Relaxed surfaces of MnIrBe2 (Fm-3m)

Miller indices refer to the conventional cell with roughly a = 5.5 Å. A slab's termination, or an adsorbate's site, needn't be the most stable one. Unless it was free, the lattice is the bulk crystal's, which may come from another functional.

A (110) slab (24 Be, 12 Ir and 12 Mn atoms), relaxed in r2SCAN:
48
Lattice="6.7715 0 0 2.2572 6.4617 0 0 0 24.0938" pbc="T T F"
Mn 0 0 7.103
Be 4.335 0.686 7.08
Be 6.951 2.545 7.08
Mn 4.514 3.231 7.103
Be 2.077 3.917 7.08
Be 4.694 5.775 7.08
Ir 2.257 1.615 7.311
Ir 6.771 4.846 7.311
Ir 5.643 1.615 9.013
Ir 3.386 4.846 9.013
Mn 3.386 0 9.152
Be 1.116 0.807 9.169
Be 3.399 2.423 9.169
Mn 1.129 3.231 9.152
Be 5.63 4.038 9.169
Be 7.913 5.654 9.169
Be 4.544 0.84 11.011
Be 6.742 2.391 11.011
Be 2.287 4.071 11.011
Be 4.485 5.622 11.011
Mn 0 0 11.117
Ir 2.257 1.615 11.102
Mn 4.514 3.231 11.117
Ir 6.771 4.846 11.102
Mn 3.386 0 12.977
Ir 5.643 1.615 12.992
Mn 1.129 3.231 12.977
Ir 3.386 4.846 12.992
Be 1.158 0.84 13.083
Be 3.356 2.391 13.083
Be 5.673 4.071 13.083
Be 7.87 5.622 13.083
Mn 0 0 14.942
Be 4.502 0.807 14.925
Be 6.784 2.423 14.925
Mn 4.514 3.231 14.942
Be 2.244 4.038 14.925
Be 4.527 5.654 14.925
Ir 2.257 1.615 15.081
Ir 6.771 4.846 15.081
Ir 5.643 1.615 16.783
Ir 3.386 4.846 16.783
Mn 3.386 0 16.99
Be 0.949 0.686 17.014
Be 3.565 2.545 17.014
Mn 1.129 3.231 16.99
Be 5.463 3.917 17.014
Be 8.08 5.775 17.014

A (100) slab (16 Be, 8 Ir and 8 Mn atoms), relaxed in r2SCAN with the first 16 atoms held:
32
Lattice="3.9095 0 0 0 7.8824 0 0 0 24.0379" pbc="T T F"
Be 0 1.96 9.935
Be 1.955 3.92 9.943
Be 0 5.901 9.935
Be 1.955 7.861 9.943
Mn 1.955 1.939 11.327
Ir 0 3.91 11.327
Mn 1.955 5.88 11.327
Ir 0 7.851 11.327
Be 0 1.918 12.718
Be 1.955 3.899 12.711
Be 0 5.859 12.718
Be 1.955 7.84 12.711
Ir 1.955 1.907 14.102
Mn 0 3.878 14.102
Ir 1.955 5.849 14.102
Mn 0 7.819 14.102
Be 0 1.987 7.33
Be 1.955 3.915 7.328
Be 0 5.929 7.33
Be 1.955 7.856 7.328
Ir 1.955 1.951 8.475
Ir 1.955 5.892 8.475
Mn 0 0.008 8.608
Mn 0 3.95 8.608
Be 0 1.897 15.52
Be 1.955 3.865 15.528
Be 0 5.839 15.52
Be 1.955 7.806 15.528
Ir 0 3.85 16.723
Ir 0 7.791 16.723
Mn 1.955 1.89 17.055
Mn 1.955 5.831 17.055

A (111) slab (16 Be, 8 Ir and 8 Mn atoms, net moment 1.1 μB), relaxed in r2SCAN:
32
Lattice="3.9095 0 0 0 6.7715 0 0 0 27.2433" pbc="T T F"
Mn 0 0.056 7.243
Be 1.955 1.413 7.995
Be 0 4.424 8.039
Ir 1.955 5.806 8.677
Ir 0 2.217 8.841
Be 1.955 3.523 8.82
Be 0 6.722 9.707
Mn 1.955 1.246 10.378
Mn 0 4.417 10.375
Be 1.955 5.696 11.091
Be 0 2.224 11.314
Ir 1.955 3.419 11.995
Ir 0 6.752 12.037
Be 1.955 1.169 12.767
Be 0 4.482 12.852
Mn 1.955 5.663 13.561
Mn 0 2.237 13.683
Be 1.955 3.418 14.391
Be 0 6.732 14.477
Ir 1.955 1.148 15.206
Ir 0 4.481 15.249
Be 1.955 5.676 15.93
Be 0 2.204 16.152
Mn 1.955 3.483 16.869
Mn 0 6.654 16.866
Be 1.955 1.178 17.536
Be 0 4.377 18.423
Ir 1.955 5.683 18.402
Ir 0 2.094 18.566
Be 1.955 3.476 19.204
Be 0 6.487 19.249
Mn 1.955 1.073 20.001

A (331) slab (40 Be, 20 Ir and 20 Mn atoms, net moment 0.6 μB), relaxed in r2SCAN:
80
Lattice="7.819 0 0 1.9548 8.5788 0 0 0 27.071" pbc="T T F"
Mn 7.817 0.948 7.271
Be 4.019 8.079 7.555
Be 7.711 8.08 7.569
Ir 1.953 6.95 7.918
Ir 5.867 6.751 8.01
Be 3.844 5.717 8.078
Be 7.887 5.707 8.114
Mn 5.871 4.093 8.305
Mn 1.954 4.128 8.364
Be 3.912 0.432 8.511
Be 3.907 2.609 8.692
Be 7.825 2.768 8.876
Ir 1.9 1.44 9.045
Ir 5.923 1.439 9.047
Be 7.817 0.023 9.55
Mn 4.032 7.38 9.775
Mn 7.697 7.374 9.792
Be 1.96 6.051 10.017
Be 5.861 5.885 10.107
Ir 3.899 4.578 10.211
Ir 7.839 4.627 10.286
Be 5.853 3.263 10.627
Be 1.976 3.223 10.661
Mn 3.92 1.779 10.88
Mn 7.817 1.919 11.049
Be 1.918 0.591 11.323
Be 5.91 0.576 11.318
Ir 1.96 7.755 11.694
Ir 5.864 7.774 11.675
Be 3.923 6.39 11.926
Be 7.812 6.389 11.969
Mn 5.846 5.032 12.296
Mn 1.979 5.061 12.26
Be 3.903 3.648 12.466
Be 7.83 3.765 12.529
Ir 1.944 2.396 12.917
Ir 5.875 2.388 12.888
Be 3.911 1.08 13.173
Be 7.818 1.028 13.257
Mn 3.91 8.249 13.535
Mn 7.819 8.249 13.535
Be 5.865 6.892 13.814
Be 1.953 6.84 13.898
Ir 3.921 5.524 14.154
Ir 7.808 5.532 14.183
Be 5.854 4.155 14.542
Be 1.961 4.272 14.605
Mn 3.885 2.859 14.811
Mn 7.838 2.888 14.775
Be 1.941 1.53 15.145
Be 5.872 1.531 15.102
Ir 7.819 0.146 15.396
Ir 3.904 0.165 15.377
Be 3.946 7.329 15.748
Be 7.773 7.344 15.753
Mn 5.866 6.001 16.022
Mn 1.945 6.141 16.191
Be 3.888 4.697 16.41
Be 7.83 4.657 16.443
Ir 5.845 3.293 16.785
Ir 1.966 3.342 16.86
Be 7.822 2.035 16.964
Be 3.904 1.868 17.054
Mn 1.832 0.54 17.296
Mn 5.987 0.546 17.279
Be 5.866 7.897 17.521
Ir 3.964 6.48 18.026
Ir 7.761 6.48 18.024
Be 5.859 5.152 18.195
Be 1.957 5.311 18.379
Be 1.952 7.488 18.56
Mn 3.91 3.792 18.707
Mn 7.812 3.827 18.766
Be 2.02 2.203 18.993
Be 5.796 2.213 18.957
Ir 7.816 1.169 19.061
Ir 3.911 0.97 19.153
Be 3.8 8.42 19.516
Be 7.927 8.419 19.502
Mn 5.866 6.972 19.799

A (210) slab (36 Be, 18 Ir and 18 Mn atoms), relaxed in r2SCAN with the first 32 atoms held:
72
Lattice="6.8446 0 0 2.2331 10.0997 0 0 0 24.8385" pbc="T T F"
Ir 2.269 1.012 10.255
Mn 1.117 3.537 10.255
Ir 6.808 6.061 10.255
Mn 5.655 8.586 10.255
Be 6.82 1.519 10.875
Be 5.68 4.041 10.872
Be 4.515 6.569 10.875
Be 3.374 9.091 10.872
Mn 4.539 2.023 11.492
Ir 3.386 4.548 11.492
Mn 2.233 7.073 11.492
Ir 7.925 9.598 11.492
Be 3.398 0.005 12.112
Be 2.257 2.528 12.109
Be 7.937 5.055 12.112
Be 6.796 7.577 12.109
Mn 1.117 0.51 12.729
Ir 6.808 3.035 12.729
Mn 5.655 5.56 12.729
Ir 4.502 8.085 12.729
Be 5.68 1.014 13.346
Be 4.515 3.542 13.35
Be 3.374 6.064 13.346
Be 2.209 8.592 13.35
Ir 3.386 1.521 13.967
Mn 2.233 4.046 13.967
Ir 7.925 6.571 13.967
Mn 6.772 9.096 13.967
Be 1.092 2.028 14.587
Be 6.796 4.551 14.584
Be 5.631 7.078 14.587
Be 4.49 9.601 14.584
Be 5.656 0.937 7.35
Be 4.455 3.537 7.351
Be 3.351 5.987 7.35
Be 2.149 8.587 7.351
Mn 3.325 1.446 7.782
Mn 7.864 6.496 7.782
Ir 2.324 4.056 7.881
Ir 6.863 9.106 7.881
Be 0.999 2.196 8.268
Be 6.868 4.314 8.269
Be 5.538 7.246 8.268
Be 4.562 9.364 8.269
Ir 5.669 2.515 8.974
Ir 3.363 7.565 8.974
Mn 0.113 0.043 9.057
Mn 4.652 5.093 9.057
Be 4.606 0.486 9.648
Be 3.412 3.067 9.649
Be 2.3 5.536 9.648
Be 7.951 8.117 9.649
Mn 5.644 2.528 15.15
Mn 3.338 7.578 15.15
Ir 6.825 0.01 15.258
Ir 4.52 5.06 15.258
Be 4.489 0.532 15.777
Be 3.38 3.002 15.779
Be 2.183 5.582 15.777
Be 7.919 8.052 15.779
Ir 1.078 3.561 16.372
Ir 5.617 8.611 16.372
Mn 2.233 1.027 16.6
Mn 6.772 6.077 16.6
Be 6.727 1.697 17.052
Be 5.701 3.869 17.052
Be 4.421 6.747 17.052
Be 3.396 8.919 17.052
Ir 4.536 2.009 17.5
Ir 2.231 7.059 17.5
Mn 3.213 4.473 17.679
Mn 7.752 9.522 17.679

A (100) slab (32 Be, 16 Ir and 16 Mn atoms, net moment 1.1 μB), relaxed in r2SCAN:
64
Lattice="3.9095 0 0 0 15.7648 0 0 0 25.4292" pbc="T T F"
Be 1.955 7.884 7.388
Be 0 9.843 7.384
Be 1.955 11.816 7.35
Be 0 13.626 7.362
Mn 0 0.137 8.308
Mn 0 3.959 8.34
Ir 1.955 9.824 8.488
Ir 1.955 13.753 8.505
Mn 0 7.742 8.592
Ir 1.955 2.014 8.7
Ir 1.955 5.965 8.655
Mn 0 11.792 8.677
Be 1.955 15.72 9.84
Be 0 2.012 9.921
Be 1.955 3.921 9.923
Be 0 5.822 9.946
Be 0 9.76 9.939
Be 0 13.908 9.859
Be 1.955 7.864 9.985
Be 1.955 11.791 9.951
Mn 1.955 1.925 11.296
Mn 1.955 9.826 11.33
Ir 0 11.792 11.33
Mn 1.955 13.769 11.271
Ir 0 15.75 11.318
Ir 0 3.918 11.37
Mn 1.955 5.867 11.354
Ir 0 7.84 11.364
Be 0 1.942 12.707
Be 1.955 3.875 12.722
Be 1.955 7.835 12.74
Be 0 9.793 12.719
Be 1.955 11.789 12.71
Be 0 13.747 12.69
Be 1.955 15.71 12.672
Be 0 5.872 12.757
Ir 1.955 1.899 14.059
Mn 0 3.893 14.134
Ir 1.955 5.832 14.112
Ir 1.955 9.79 14.1
Mn 0 11.756 14.099
Ir 1.955 13.742 14.065
Mn 0 15.715 14.075
Mn 0 7.813 14.158
Be 0 13.718 15.444
Be 0 1.896 15.507
Be 1.955 3.806 15.508
Be 0 9.791 15.478
Be 1.955 11.822 15.49
Be 1.955 15.76 15.483
Be 0 5.862 15.589
Be 1.955 7.674 15.57
Ir 0 3.803 16.729
Mn 1.955 9.79 16.753
Mn 1.955 13.84 16.837
Ir 0 15.617 16.774
Ir 0 7.828 16.924
Ir 0 11.758 16.941
Mn 1.955 1.858 17.089
Mn 1.955 5.68 17.121
Be 1.955 11.739 18.046
Be 0 13.698 18.041
Be 1.955 7.956 18.067
Be 0 9.766 18.079
